Relaxed crystal structures

LaPa3O9 (P3m1), relaxed in r2SCAN:
{"group": "P3m1", "cell": {"a": 3.899, "c": 13.752}, "sites": [["La", "1a", 0, 0, 0], ["Pa", "1b", "1/3", "2/3", 0.2291], ["Pa", "1b", "1/3", "2/3", 0.5345], ["Pa", "1c", "2/3", "1/3", 0.7634], ["O", "1b", "1/3", "2/3", 0.0639], ["O", "1a", 0, 0, 0.1781], ["O", "1c", "2/3", "1/3", 0.2611], ["O", "1b", "1/3", "2/3", 0.3898], ["O", "1a", 0, 0, 0.5136], ["O", "1c", "2/3", "1/3", 0.6028], ["O", "1b", "1/3", "2/3", 0.709], ["O", "1a", 0, 0, 0.8034], ["O", "1c", "2/3", "1/3", 0.9164]]}
